Relaxed structures: Pnma PdSi(111) on Fm-3m ScN(100)

2 cells of PdSi(111) on 9 of ScN(100), with [01-1] along [01-3]; the film is strained by +3.1% and −0.8% in the plane and −1.0% along its normal. The learned potential PET-MAD placed the film on the substrate, for up to three pairs of terminations. DFT then relaxed up to 6 Å on each side of the interface, with the rest of the substrate held and the rest of the film rigid, and the same atoms of each slab alone.

The interface (90 N, 40 Pd, 90 Sc and 40 Si atoms), relaxed in r2SCAN+rVV10:
260
Lattice="3.1844 6.3688 0 -12.7375 3.1844 0 0 0 48" pbc="T T F"
N -9.553 3.183 7.036
N -6.369 3.183 7.036
N -3.184 3.183 7.036
N 0 3.183 7.036
N -9.553 6.367 7.036
N -6.369 6.367 7.036
N -3.184 6.367 7.036
N 0 6.367 7.036
N 3.185 6.367 7.036
Sc -4.777 1.591 7.063
Sc -1.592 1.591 7.063
Sc -11.145 4.775 7.063
Sc -7.961 4.775 7.063
Sc -4.777 4.775 7.063
Sc -1.592 4.775 7.063
Sc 1.592 4.775 7.063
Sc -7.961 7.96 7.063
Sc -4.777 7.959 7.063
N -4.778 1.591 9.22
N -1.594 1.591 9.22
Sc -12.735 3.185 9.236
Sc -9.55 3.185 9.236
Sc -6.366 3.185 9.236
Sc -3.182 3.185 9.236
Sc 0.003 3.185 9.236
N -11.147 4.775 9.22
N -7.962 4.775 9.22
N -4.778 4.775 9.22
N -1.594 4.775 9.22
N 1.591 4.775 9.22
Sc -9.55 6.369 9.236
Sc -6.366 6.369 9.236
Sc -3.182 6.369 9.236
Sc 0.003 6.369 9.236
N -7.962 7.96 9.22
N -4.778 7.96 9.22
N 0 0 11.455
Sc -4.777 1.592 11.455
Sc -1.592 1.592 11.455
N -9.553 3.184 11.455
N -6.369 3.184 11.455
N -3.184 3.184 11.455
N 0 3.184 11.455
Sc -11.145 4.777 11.455
Sc -7.961 4.777 11.455
Sc -4.777 4.777 11.455
Sc -1.592 4.777 11.455
Sc 1.592 4.777 11.455
N -9.553 6.369 11.455
N -6.369 6.369 11.455
N -3.184 6.369 11.455
N 0 6.369 11.455
Sc -7.961 7.961 11.455
Sc -4.777 7.961 11.455
Sc 0 0 13.707
N -4.777 1.592 13.707
N -1.592 1.592 13.707
Sc -9.553 3.184 13.707
Sc -6.369 3.184 13.707
Sc -3.184 3.184 13.707
Sc 0 3.184 13.707
N -11.145 4.777 13.707
N -7.961 4.777 13.707
N -4.777 4.777 13.707
N -1.592 4.777 13.707
N 1.592 4.777 13.707
Sc -9.553 6.369 13.707
Sc -6.369 6.369 13.707
Sc -3.184 6.369 13.707
Sc 0 6.369 13.707
N -7.961 7.961 13.707
N -4.777 7.961 13.707
N 0 0 15.959
Sc -4.777 1.592 15.959
Sc -1.592 1.592 15.959
N -9.553 3.184 15.959
N -6.369 3.184 15.959
N -3.184 3.184 15.959
N 0 3.184 15.959
Sc -11.145 4.777 15.959
Sc -7.961 4.777 15.959
Sc -4.777 4.777 15.959
Sc -1.592 4.777 15.959
Sc 1.592 4.777 15.959
N -9.553 6.369 15.959
N -6.369 6.369 15.959
N -3.184 6.369 15.959
N 0 6.369 15.959
Sc -7.961 7.961 15.959
Sc -4.777 7.961 15.959
Sc 0 0 18.21
N -4.777 1.592 18.21
N -1.592 1.592 18.21
Sc -9.553 3.184 18.21
Sc -6.369 3.184 18.21
Sc -3.184 3.184 18.21
Sc 0 3.184 18.21
N -11.145 4.777 18.21
N -7.961 4.777 18.21
N -4.777 4.777 18.21
N -1.592 4.777 18.21
N 1.592 4.777 18.21
Sc -9.553 6.369 18.21
Sc -6.369 6.369 18.21
Sc -3.184 6.369 18.21
Sc 0 6.369 18.21
N -7.961 7.961 18.21
N -4.777 7.961 18.21
N 0 0 20.462
Sc -4.777 1.592 20.462
Sc -1.592 1.592 20.462
N -9.553 3.184 20.462
N -6.369 3.184 20.462
N -3.184 3.184 20.462
N 0 3.184 20.462
Sc -11.145 4.777 20.462
Sc -7.961 4.777 20.462
Sc -4.777 4.777 20.462
Sc -1.592 4.777 20.462
Sc 1.592 4.777 20.462
N -9.553 6.369 20.462
N -6.369 6.369 20.462
N -3.184 6.369 20.462
N 0 6.369 20.462
Sc -7.961 7.961 20.462
Sc -4.777 7.961 20.462
N -4.774 1.591 22.703
N -1.584 1.59 22.694
Sc -9.55 3.172 22.696
Sc -6.362 3.18 22.692
Sc -3.182 3.187 22.687
Sc -0.003 3.187 22.686
N -11.142 4.77 22.704
N -7.956 4.773 22.716
N -4.779 4.777 22.693
N -1.584 4.782 22.686
N 1.599 4.777 22.724
Sc -9.546 6.364 22.691
Sc -6.362 6.364 22.693
Sc -3.179 6.37 22.69
Sc 0 6.371 22.686
N -7.959 7.951 22.716
N -4.775 7.951 22.723
Sc -9.551 9.55 22.691
Sc -4.773 1.587 24.928
Sc -1.615 1.596 24.914
N -9.54 3.156 24.935
N -3.177 3.183 24.921
N 0.024 3.197 24.941
Sc -7.938 4.747 24.922
Sc -11.159 4.783 24.904
Sc -4.747 4.781 24.918
Sc -1.582 4.798 24.921
Sc 1.588 4.783 24.922
Sc -7.959 7.933 24.942
Sc -4.755 7.936 24.944
N -6.372 3.162 24.963
N -9.547 6.363 24.967
N -6.362 6.359 24.999
N -3.177 6.38 24.96
N 0.019 6.376 24.967
N -9.553 9.539 24.972
N -1.544 4.8 27.047
Sc -0.016 0.106 27.139
N -4.765 1.619 27.13
N -1.58 1.574 27.085
Sc -9.623 3.192 27.063
Sc -3.173 3.225 27.132
Sc -0.093 3.184 27.133
N -11.131 4.73 27.089
N -7.978 4.727 27.15
N -4.75 4.78 27.053
Sc -9.55 6.282 27.134
Sc -6.267 3.162 27.154
Sc -6.276 6.26 27.207
Sc -0.028 6.441 27.214
N -7.955 7.933 27.181
N 1.611 4.764 27.28
Sc -3.102 6.297 27.259
N -4.746 7.914 27.308
Si -8.081 4.483 28.969
Si 1.778 4.548 29.019
Si -7.808 8.048 28.997
Si -5.143 8.253 29.05
Pd -4.642 2.05 29.464
Pd -11.086 4.082 29.478
Si -2.226 2.628 29.749
Si -5.823 4.296 29.837
Si 0.228 2.829 29.861
Pd -9.213 6.363 29.947
Pd -3.392 4.681 29.968
Si -1.437 6.063 30.068
Pd -5.428 6.556 30.808
Pd 0.672 5.06 30.945
Pd -7.115 2.6 31.128
Pd -0.801 1.087 31.203
Si -11.313 3.153 31.673
Si -4.992 1.583 31.811
Pd -9.276 4.486 32.122
Si -6.804 4.868 32.117
Pd -2.911 2.917 32.183
Si -4.058 5.147 32.246
Si -10.386 6.696 32.194
Si -0.364 3.249 32.265
Pd -7.889 7.085 32.405
Pd -1.55 5.474 32.499
Si -5.84 8.382 32.518
Si 0.554 6.82 32.625
Pd 2.802 5.655 33.367
Pd -3.581 7.257 33.41
Pd -5.326 3.449 33.64
Pd -11.665 5.01 33.674
Si -3.045 2.324 34.454
Si -9.414 3.916 34.454
Pd -1.006 3.653 34.662
Pd -7.375 5.245 34.662
Si 1.553 3.957 34.806
Si -4.816 5.549 34.806
Si -2.142 5.879 34.827
Si -8.511 7.471 34.827
Pd 0.418 6.183 34.976
Pd -5.951 7.775 34.976
Si -0.729 1.143 35.182
Si -7.097 2.735 35.182
Pd -4.811 1.675 35.971
Pd -11.18 3.268 35.971
Pd -3.373 4.17 36.233
Pd -9.742 5.762 36.233
Si -1.135 3.058 37.034
Si -7.504 4.65 37.034
Pd 0.923 4.4 37.251
Pd -5.446 5.992 37.251
Si -2.93 6.354 37.335
Si -9.299 7.946 37.335
Si -0.215 6.611 37.437
Si -6.584 8.204 37.437
Pd -0.872 0.585 37.539
Pd -7.241 2.177 37.539
Si -5.166 3.512 37.727
Si -11.534 5.104 37.727
Pd -2.967 2.402 38.493
Pd -9.336 3.994 38.493
Pd -1.54 4.901 38.663
Pd -7.909 6.493 38.663
Si 0.807 3.737 39.693
Si -5.562 5.329 39.693
Pd -3.516 6.669 39.694
Pd -9.884 8.261 39.694
Si -1.087 7.08 39.889
Si -7.456 8.672 39.889
Pd -5.392 2.858 39.981
Pd -11.761 4.45 39.981
Si -1.491 0.88 40.058
Si -7.86 2.472 40.058
Si -3.282 4.227 40.335
Si -9.65 5.819 40.335
Pd -1.214 3.085 40.778
Pd -7.583 4.677 40.778
Pd 0.311 5.633 41.034
Pd -6.058 7.225 41.034

The strained slab of Pnma PdSi(111) alone (40 Pd and 40 Si atoms), relaxed in r2SCAN+rVV10:
80
Lattice="3.1844 6.3688 0 -12.7375 3.1844 0 0 0 25.6" pbc="T T F"
Si -3.395 7.221 7.004
Si -9.763 8.814 7.005
Si -2.164 2.783 7.134
Si -8.532 4.376 7.134
Pd -4.604 2.291 7.24
Si 0.339 2.748 7.189
Pd -10.972 3.884 7.24
Si -6.029 4.34 7.189
Pd -3.363 4.83 7.445
Si -1.178 6.095 7.446
Pd -9.731 6.423 7.446
Si -7.546 7.688 7.446
Pd 0.877 4.939 8.3
Pd -5.492 6.531 8.3
Pd -0.773 1.015 8.716
Pd -7.142 2.607 8.716
Si -4.945 1.507 9.438
Si -11.314 3.099 9.438
Pd -2.877 2.872 9.657
Si -0.348 3.231 9.699
Pd -9.245 4.465 9.657
Si -6.717 4.823 9.699
Si -4.03 5.093 9.765
Si -10.399 6.685 9.765
Pd -1.505 5.414 9.959
Pd -7.874 7.007 9.959
Si 0.567 6.719 10.098
Si -5.802 8.311 10.098
Pd 2.818 5.636 10.987
Pd -3.551 7.228 10.987
Pd -5.268 3.39 11.202
Pd -11.637 4.982 11.202
Si -3.005 2.29 12.001
Si -9.374 3.882 12.001
Pd -0.967 3.619 12.208
Pd -7.336 5.211 12.208
Si 1.593 3.922 12.352
Si -4.776 5.515 12.352
Si -2.103 5.844 12.373
Si -8.472 7.437 12.373
Pd 0.457 6.149 12.523
Pd -5.911 7.741 12.523
Si -0.689 1.109 12.729
Si -7.058 2.701 12.729
Pd -4.772 1.641 13.517
Pd -11.14 3.233 13.517
Pd -3.334 4.136 13.78
Pd -9.703 5.728 13.78
Si -1.096 3.023 14.581
Si -7.464 4.616 14.581
Pd 0.963 4.365 14.797
Pd -5.406 5.958 14.797
Si -2.89 6.32 14.881
Si -9.259 7.912 14.881
Si -0.176 6.577 14.984
Si -6.544 8.169 14.984
Pd -0.833 0.55 15.085
Pd -7.202 2.143 15.085
Si -5.126 3.477 15.273
Si -11.495 5.069 15.273
Pd -2.927 2.368 16.04
Pd -9.296 3.96 16.04
Pd -1.5 4.866 16.21
Pd -7.869 6.459 16.21
Si 0.847 3.703 17.24
Si -5.522 5.295 17.24
Pd -3.476 6.634 17.241
Pd -9.845 8.227 17.241
Si -1.048 7.045 17.436
Si -7.416 8.637 17.436
Pd -5.352 2.824 17.527
Pd -11.721 4.416 17.527
Si -1.452 0.845 17.605
Si -7.821 2.438 17.605
Si -3.242 4.192 17.881
Si -9.611 5.785 17.881
Pd -1.175 3.05 18.324
Pd -7.543 4.643 18.324
Pd 0.351 5.598 18.581
Pd -6.018 7.191 18.581

The interface (90 N, 40 Pd, 90 Sc and 40 Si atoms), relaxed in r2SCAN+rVV10:
260
Lattice="3.1844 6.3688 0 -12.7375 3.1844 0 0 0 48" pbc="T T F"
Sc -4.777 1.591 7.105
Sc -1.592 1.591 7.105
N -9.553 3.183 7.077
N -6.369 3.183 7.077
N -3.184 3.183 7.077
N 0 3.183 7.077
Sc -11.145 4.775 7.105
Sc -7.961 4.775 7.105
Sc -4.777 4.775 7.105
Sc -1.592 4.775 7.105
Sc 1.592 4.775 7.105
N -9.553 6.367 7.077
N -6.369 6.367 7.077
N -3.184 6.367 7.077
N 0 6.367 7.077
N 3.185 6.367 7.077
Sc -7.961 7.96 7.105
Sc -4.777 7.959 7.105
N -4.778 1.591 9.262
N -1.594 1.591 9.262
Sc -12.735 3.185 9.278
Sc -9.55 3.185 9.278
Sc -6.366 3.185 9.278
Sc -3.182 3.185 9.278
Sc 0.003 3.185 9.278
N -11.147 4.775 9.262
N -7.962 4.775 9.262
N -4.778 4.775 9.262
N -1.594 4.775 9.262
N 1.591 4.775 9.262
Sc -9.55 6.369 9.278
Sc -6.366 6.369 9.278
Sc -3.182 6.369 9.278
Sc 0.003 6.369 9.278
N -7.962 7.96 9.262
N -4.778 7.96 9.262
N 0 0 11.497
Sc -4.777 1.592 11.497
Sc -1.592 1.592 11.497
N -9.553 3.184 11.497
N -6.369 3.184 11.497
N -3.184 3.184 11.497
N 0 3.184 11.497
Sc -11.145 4.777 11.497
Sc -7.961 4.777 11.497
Sc -4.777 4.777 11.497
Sc -1.592 4.777 11.497
Sc 1.592 4.777 11.497
N -9.553 6.369 11.497
N -6.369 6.369 11.497
N -3.184 6.369 11.497
N 0 6.369 11.497
Sc -7.961 7.961 11.497
Sc -4.777 7.961 11.497
Sc 0 0 13.749
N -4.777 1.592 13.749
N -1.592 1.592 13.749
Sc -9.553 3.184 13.749
Sc -6.369 3.184 13.749
Sc -3.184 3.184 13.749
Sc 0 3.184 13.749
N -11.145 4.777 13.749
N -7.961 4.777 13.749
N -4.777 4.777 13.749
N -1.592 4.777 13.749
N 1.592 4.777 13.749
Sc -9.553 6.369 13.749
Sc -6.369 6.369 13.749
Sc -3.184 6.369 13.749
Sc 0 6.369 13.749
N -7.961 7.961 13.749
N -4.777 7.961 13.749
N 0 0 16
Sc -4.777 1.592 16
Sc -1.592 1.592 16
N -9.553 3.184 16
N -6.369 3.184 16
N -3.184 3.184 16
N 0 3.184 16
Sc -11.145 4.777 16
Sc -7.961 4.777 16
Sc -4.777 4.777 16
Sc -1.592 4.777 16
Sc 1.592 4.777 16
N -9.553 6.369 16
N -6.369 6.369 16
N -3.184 6.369 16
N 0 6.369 16
Sc -7.961 7.961 16
Sc -4.777 7.961 16
Sc 0 0 18.252
N -4.777 1.592 18.252
N -1.592 1.592 18.252
Sc -9.553 3.184 18.252
Sc -6.369 3.184 18.252
Sc -3.184 3.184 18.252
Sc 0 3.184 18.252
N -11.145 4.777 18.252
N -7.961 4.777 18.252
N -4.777 4.777 18.252
N -1.592 4.777 18.252
N 1.592 4.777 18.252
Sc -9.553 6.369 18.252
Sc -6.369 6.369 18.252
Sc -3.184 6.369 18.252
Sc 0 6.369 18.252
N -7.961 7.961 18.252
N -4.777 7.961 18.252
N 0 0 20.504
Sc -4.777 1.592 20.504
Sc -1.592 1.592 20.504
N -9.553 3.184 20.504
N -6.369 3.184 20.504
N -3.184 3.184 20.504
N 0 3.184 20.504
Sc -11.145 4.777 20.504
Sc -7.961 4.777 20.504
Sc -4.777 4.777 20.504
Sc -1.592 4.777 20.504
Sc 1.592 4.777 20.504
N -9.553 6.369 20.504
N -6.369 6.369 20.504
N -3.184 6.369 20.504
N 0 6.369 20.504
Sc -7.961 7.961 20.504
Sc -4.777 7.961 20.504
N -4.763 1.591 22.725
N -1.581 1.595 22.747
Sc -9.554 3.179 22.735
Sc -6.371 3.188 22.723
Sc -3.179 3.188 22.733
Sc -0.001 3.186 22.737
N -7.974 4.775 22.742
N -4.773 4.782 22.716
Sc -9.55 6.369 22.741
Sc -6.373 6.365 22.731
Sc -3.183 6.37 22.722
Sc 0.003 6.37 22.736
N -7.973 7.957 22.741
N -4.783 7.961 22.728
Sc -9.549 9.551 22.741
N -11.149 4.773 22.78
N -1.576 4.78 22.755
N 1.599 4.778 22.778
Sc -4.781 1.589 24.941
N -6.374 3.179 24.932
Sc -4.763 4.789 24.937
Sc -4.779 7.948 24.946
Sc -1.604 1.598 24.973
N -9.573 3.189 25.017
N -3.165 3.211 24.969
N 0.028 3.199 25.021
Sc -11.117 4.767 24.982
Sc -7.969 4.766 24.976
Sc -1.599 4.814 24.981
Sc 1.599 4.778 24.983
N -9.583 6.348 25.047
N -6.376 6.36 24.962
N -3.163 6.37 24.974
N 0.014 6.366 25.023
Sc -7.954 7.94 24.988
N -9.556 9.545 25.034
N -4.751 1.638 27.084
N -1.588 1.635 27.105
Sc -6.341 3.163 27.088
Sc -0.019 3.184 27.121
N -7.932 4.728 27.149
N -4.765 4.807 27.069
N -7.955 7.921 27.129
N -4.776 7.935 27.099
Sc -9.518 3.055 27.246
Sc -3.27 3.207 27.173
Sc -6.309 6.322 27.185
Sc -3.251 6.42 27.243
Sc -9.555 9.522 27.191
N -1.56 4.82 27.265
Sc -9.413 6.354 27.323
Sc -0.031 6.526 27.265
N -11.205 4.742 27.421
N 1.613 4.809 27.407
Si -1.384 4.686 29.074
Pd -1.423 2.169 29.236
Si -11.602 4.695 29.221
Si 1.497 4.756 29.23
Pd -7.737 4.256 29.289
Si -5.691 2.806 29.809
Pd -3.612 4.133 30.066
Pd -9.886 6.095 30.129
Si -4.881 6.343 30.12
Si -7.364 6.491 30.08
Pd -8.551 8.619 30.073
Pd -2.382 6.662 30.176
Si -3.484 1.56 30.332
Si -9.662 3.448 30.399
Pd 1.778 6.541 31.042
Pd -7.529 2.152 31.295
Pd 0.255 2.865 31.378
Pd -6.044 4.611 31.57
Si -3.842 3.418 32.324
Si -10.298 5.141 32.29
Pd -1.819 4.772 32.504
Si 0.662 5.001 32.496
Pd -8.192 6.504 32.468
Si -9.384 8.659 32.52
Si -5.647 6.819 32.587
Si -2.918 6.986 32.623
Pd -3.59 0.919 32.748
Si -1.494 2.214 32.831
Pd -9.987 2.654 32.759
Si -7.906 3.964 32.991
Pd -5.677 2.793 33.777
Pd -12.042 4.396 33.798
Pd -4.213 5.331 34.043
Pd -10.568 6.936 34.07
Si -1.935 4.239 34.828
Si -8.304 5.831 34.828
Pd 0.103 5.568 35.035
Pd -6.266 7.16 35.035
Si -4.217 1.425 35.2
Si -10.586 3.017 35.2
Si 2.663 5.871 35.179
Si -3.706 7.464 35.179
Pd -1.657 1.729 35.349
Pd -8.026 3.321 35.349
Si 0.381 3.058 35.556
Si -5.988 4.65 35.556
Pd -3.736 3.566 36.341
Pd -10.104 5.158 36.341
Pd -2.283 6.087 36.585
Pd -8.652 7.68 36.585
Si -0.05 4.951 37.395
Si -6.418 6.543 37.395
Pd 1.991 6.292 37.565
Pd -4.378 7.884 37.565
Si -5.034 1.873 37.745
Si -11.402 3.465 37.745
Si -2.313 2.12 37.826
Si -8.682 3.713 37.826
Pd 0.209 2.456 37.913
Pd -6.16 4.048 37.913
Si -4.087 5.415 38.106
Si -10.456 7.008 38.106
Pd -1.913 4.327 38.756
Pd -8.282 5.92 38.756
Pd -0.417 6.808 39.088
Pd -6.785 8.401 39.088
Si 1.841 5.621 40.018
Si -4.528 7.213 40.018
Pd -5.652 2.132 40.124
Pd -12.02 3.724 40.124
Si -3.021 2.585 40.297
Si -9.39 4.177 40.297
Pd -4.303 4.696 40.335
Pd -10.671 6.288 40.335
Si -0.561 2.586 40.457
Si -6.93 4.178 40.457
Si -2.241 6.049 40.669
Si -8.61 7.641 40.669
Pd -0.17 4.832 41.024
Pd -6.538 6.424 41.024

The strained slab of Pnma PdSi(111) alone (40 Pd and 40 Si atoms), relaxed in r2SCAN+rVV10:
80
Lattice="3.1844 6.3688 0 -12.7375 3.1844 0 0 0 25.6" pbc="T T F"
Pd -1.468 2.466 6.945
Pd -7.837 4.059 6.945
Si 0.619 1.27 7.282
Si -5.75 2.863 7.282
Si -1.136 4.747 7.398
Si -7.505 6.339 7.398
Pd -3.678 4.221 7.649
Si 1.356 4.718 7.644
Pd -10.047 5.813 7.649
Si -5.013 6.31 7.644
Pd -2.384 6.779 7.81
Pd -8.753 8.371 7.81
Si -3.478 1.666 7.888
Si -9.847 3.258 7.888
Pd -1.232 0.48 8.862
Pd -7.601 2.072 8.862
Pd 0.302 2.974 9.192
Pd -6.067 4.567 9.192
Si -3.901 3.482 9.867
Si -10.27 5.074 9.867
Pd -1.831 4.832 10.054
Pd -8.2 6.424 10.054
Si 0.691 5.181 10.171
Si -5.678 6.773 10.171
Si -2.942 7.026 10.199
Si -9.31 8.618 10.199
Pd -3.615 1.01 10.379
Pd -9.984 2.602 10.379
Si -1.559 2.337 10.566
Si -7.928 3.929 10.566
Pd -5.674 2.798 11.414
Pd -12.043 4.39 11.414
Pd -4.217 5.346 11.645
Pd -10.586 6.938 11.645
Si -1.95 4.244 12.438
Si -8.319 5.836 12.438
Pd 0.088 5.573 12.645
Pd -6.28 7.165 12.645
Si -4.232 1.43 12.81
Si -10.601 3.022 12.81
Si 2.648 5.876 12.789
Si -3.721 7.469 12.789
Pd -1.672 1.734 12.96
Pd -8.041 3.326 12.96
Si 0.366 3.063 13.166
Si -6.003 4.655 13.166
Pd -3.75 3.571 13.951
Pd -10.119 5.163 13.951
Pd -2.298 6.092 14.195
Pd -8.667 7.685 14.195
Si -0.064 4.956 15.006
Si -6.433 6.548 15.006
Pd 1.977 6.297 15.175
Pd -4.392 7.889 15.175
Si -5.048 1.878 15.356
Si -2.328 2.126 15.436
Si -11.417 3.47 15.356
Si -8.697 3.718 15.436
Pd 0.194 2.461 15.523
Pd -6.174 4.053 15.523
Si -4.102 5.42 15.716
Si -10.471 7.013 15.716
Pd -1.928 4.332 16.366
Pd -8.296 5.925 16.366
Pd -0.432 6.813 16.699
Pd -6.8 8.406 16.699
Si 1.826 5.626 17.628
Si -4.542 7.218 17.628
Pd -5.666 2.137 17.734
Pd -12.035 3.729 17.734
Si -3.036 2.59 17.907
Si -9.404 4.182 17.907
Pd -4.317 4.7 17.945
Pd -10.686 6.293 17.945
Si -0.576 2.591 18.067
Si -6.945 4.183 18.067
Si -2.255 6.054 18.28
Si -8.624 7.646 18.28
Pd -0.184 4.837 18.634
Pd -6.553 6.429 18.634

The interface (90 N, 40 Pd, 90 Sc and 40 Si atoms), relaxed in r2SCAN+rVV10:
260
Lattice="3.1844 6.3688 0 -12.7375 3.1844 0 0 0 48" pbc="T T F"
N -9.553 3.183 7.135
N -6.369 3.183 7.135
N -3.184 3.183 7.135
N 0 3.183 7.135
N -9.553 6.367 7.135
N -6.369 6.367 7.135
N -3.184 6.367 7.135
N 0 6.367 7.135
N 3.185 6.367 7.135
Sc -4.777 1.591 7.163
Sc -1.592 1.591 7.163
Sc -11.145 4.775 7.163
Sc -7.961 4.775 7.163
Sc -4.777 4.775 7.163
Sc -1.592 4.775 7.163
Sc 1.592 4.775 7.163
Sc -7.961 7.96 7.163
Sc -4.777 7.959 7.163
N -4.778 1.591 9.32
N -1.594 1.591 9.32
Sc -12.735 3.185 9.336
Sc -9.55 3.185 9.336
Sc -6.366 3.185 9.336
Sc -3.182 3.185 9.336
Sc 0.003 3.185 9.336
N -11.147 4.775 9.32
N -7.962 4.775 9.32
N -4.778 4.775 9.32
N -1.594 4.775 9.32
N 1.591 4.775 9.32
Sc -9.55 6.369 9.336
Sc -6.366 6.369 9.336
Sc -3.182 6.369 9.336
Sc 0.003 6.369 9.336
N -7.962 7.96 9.32
N -4.778 7.96 9.32
N 0 0 11.555
Sc -4.777 1.592 11.555
Sc -1.592 1.592 11.555
N -9.553 3.184 11.555
N -6.369 3.184 11.555
N -3.184 3.184 11.555
N 0 3.184 11.555
Sc -11.145 4.777 11.555
Sc -7.961 4.777 11.555
Sc -4.777 4.777 11.555
Sc -1.592 4.777 11.555
Sc 1.592 4.777 11.555
N -9.553 6.369 11.555
N -6.369 6.369 11.555
N -3.184 6.369 11.555
N 0 6.369 11.555
Sc -7.961 7.961 11.555
Sc -4.777 7.961 11.555
Sc 0 0 13.807
N -4.777 1.592 13.807
N -1.592 1.592 13.807
Sc -9.553 3.184 13.807
Sc -6.369 3.184 13.807
Sc -3.184 3.184 13.807
Sc 0 3.184 13.807
N -11.145 4.777 13.807
N -7.961 4.777 13.807
N -4.777 4.777 13.807
N -1.592 4.777 13.807
N 1.592 4.777 13.807
Sc -9.553 6.369 13.807
Sc -6.369 6.369 13.807
Sc -3.184 6.369 13.807
Sc 0 6.369 13.807
N -7.961 7.961 13.807
N -4.777 7.961 13.807
N 0 0 16.058
Sc -4.777 1.592 16.058
Sc -1.592 1.592 16.058
N -9.553 3.184 16.058
N -6.369 3.184 16.058
N -3.184 3.184 16.058
N 0 3.184 16.058
Sc -11.145 4.777 16.058
Sc -7.961 4.777 16.058
Sc -4.777 4.777 16.058
Sc -1.592 4.777 16.058
Sc 1.592 4.777 16.058
N -9.553 6.369 16.058
N -6.369 6.369 16.058
N -3.184 6.369 16.058
N 0 6.369 16.058
Sc -7.961 7.961 16.058
Sc -4.777 7.961 16.058
Sc 0 0 18.31
N -4.777 1.592 18.31
N -1.592 1.592 18.31
Sc -9.553 3.184 18.31
Sc -6.369 3.184 18.31
Sc -3.184 3.184 18.31
Sc 0 3.184 18.31
N -11.145 4.777 18.31
N -7.961 4.777 18.31
N -4.777 4.777 18.31
N -1.592 4.777 18.31
N 1.592 4.777 18.31
Sc -9.553 6.369 18.31
Sc -6.369 6.369 18.31
Sc -3.184 6.369 18.31
Sc 0 6.369 18.31
N -7.961 7.961 18.31
N -4.777 7.961 18.31
N 0 0 20.562
Sc -4.777 1.592 20.562
Sc -1.592 1.592 20.562
N -9.553 3.184 20.562
N -6.369 3.184 20.562
N -3.184 3.184 20.562
N 0 3.184 20.562
Sc -11.145 4.777 20.562
Sc -7.961 4.777 20.562
Sc -4.777 4.777 20.562
Sc -1.592 4.777 20.562
Sc 1.592 4.777 20.562
N -9.553 6.369 20.562
N -6.369 6.369 20.562
N -3.184 6.369 20.562
N 0 6.369 20.562
Sc -7.961 7.961 20.562
Sc -4.777 7.961 20.562
N -4.769 1.588 22.792
N -1.598 1.594 22.794
Sc -9.556 3.185 22.793
Sc -6.367 3.184 22.798
Sc -3.193 3.179 22.8
Sc 0.009 3.182 22.795
N -11.154 4.785 22.798
N -7.961 4.777 22.781
N -4.771 4.774 22.796
N -1.593 4.777 22.83
N 1.591 4.777 22.799
Sc -9.552 6.375 22.798
Sc -6.372 6.362 22.797
Sc -3.195 6.37 22.791
Sc 0.01 6.375 22.8
N -7.959 7.964 22.78
N -4.771 7.952 22.79
Sc -9.552 9.552 22.803
Sc -4.779 1.574 25.039
Sc -1.588 1.599 25.043
N -12.732 3.192 25.034
N -9.555 3.189 25.027
N -6.373 3.178 25.015
Sc -11.132 4.771 25.032
Sc -7.962 4.776 25.02
Sc -1.596 4.788 24.987
N -9.555 6.37 25.025
N -6.362 6.362 25.037
Sc -7.95 7.962 25.032
Sc -4.807 7.954 25.017
N -3.173 3.206 25.075
N -0.019 3.215 25.078
Sc -4.779 4.77 25.058
Sc 1.599 4.788 25.056
N -3.171 6.34 25.072
N -0.007 6.338 25.072
N -4.761 1.55 27.161
N -1.611 1.609 27.17
Sc -6.448 3.162 27.183
Sc -0.006 3.169 27.238
N -4.806 4.743 27.242
N -11.15 4.807 27.198
N -7.976 4.773 27.175
N 1.656 4.791 27.242
Sc -9.502 6.343 27.221
N -7.91 7.991 27.162
N -4.78 7.961 27.174
Sc -3.25 3.101 27.287
Sc -12.694 3.182 27.254
Sc -9.549 3.17 27.285
Sc -6.385 6.368 27.298
Sc -3.225 6.442 27.27
Sc 0.08 6.447 27.326
N -1.582 4.779 27.666
Pd -5.141 3.941 29.377
Si -1.644 4.954 29.434
Pd -11.607 5.121 29.36
Pd -10.418 7.777 29.447
Pd -3.676 6.274 29.966
Si -8.186 6.763 30.014
Si -0.381 0.368 30.316
Si -6.554 2.199 30.32
Pd 0.294 6.385 30.403
Si -3.949 2.196 30.455
Pd -1.522 2.565 30.524
Pd -5.92 8.021 30.451
Si -10.266 3.7 30.563
Si 0.478 3.869 30.715
Pd -7.855 4.234 30.663
Si -5.874 5.632 30.814
Pd -9.916 5.954 31.654
Pd -3.45 4.284 31.781
Pd -8.462 8.42 31.891
Pd -1.972 6.984 32.013
Si 0.133 5.713 32.673
Si -6.204 7.353 32.726
Pd -0.993 0.683 32.846
Pd -7.331 2.331 32.882
Si -4.758 2.708 33.042
Si -2.033 2.881 33.021
Si -11.179 4.221 32.997
Si -8.448 4.533 33.032
Pd 0.427 3.237 33.184
Pd -5.939 4.874 33.217
Si -3.827 6.187 33.382
Si -10.245 7.758 33.397
Pd -1.606 5.067 34.201
Pd -7.988 6.688 34.216
Pd -3.334 1.229 34.474
Pd -9.703 2.821 34.474
Si 2.144 6.537 35.266
Si -4.225 8.129 35.266
Pd -5.371 3.089 35.473
Pd -11.739 4.681 35.473
Si -2.811 3.393 35.617
Si -0.138 3.722 35.638
Si -9.18 4.985 35.617
Si -6.507 5.315 35.638
Pd -3.946 5.619 35.788
Pd -10.315 7.211 35.788
Si -1.909 6.948 35.994
Si -8.277 8.54 35.994
Pd 0.349 5.858 36.787
Pd -6.019 7.45 36.787
Pd -1.393 2.001 37.015
Pd -7.761 3.594 37.015
Si -5.525 2.488 37.864
Si -11.893 4.08 37.864
Pd -3.489 3.829 37.955
Pd -9.857 5.421 37.955
Si -0.917 4.139 38.196
Si -7.286 5.731 38.196
Si 1.745 4.408 38.3
Si -4.624 6 38.3
Pd -2.08 6.34 38.324
Pd -8.448 7.932 38.324
Si -3.205 1.359 38.534
Si -9.573 2.951 38.534
Pd -0.987 0.254 39.245
Pd -7.356 1.847 39.245
Pd 0.523 2.69 39.695
Pd -5.846 4.282 39.695
Si -3.754 3.153 40.419
Si -10.123 4.745 40.419
Pd -1.618 4.422 40.505
Pd -7.987 6.015 40.505
Si 1.056 4.901 40.777
Si -5.313 6.493 40.777
Si -2.827 6.503 40.789
Pd -0.326 6.984 40.751
Si -9.196 8.095 40.789
Pd -6.695 8.576 40.751
Si -1.538 2.039 40.965
Si -7.907 3.631 40.965
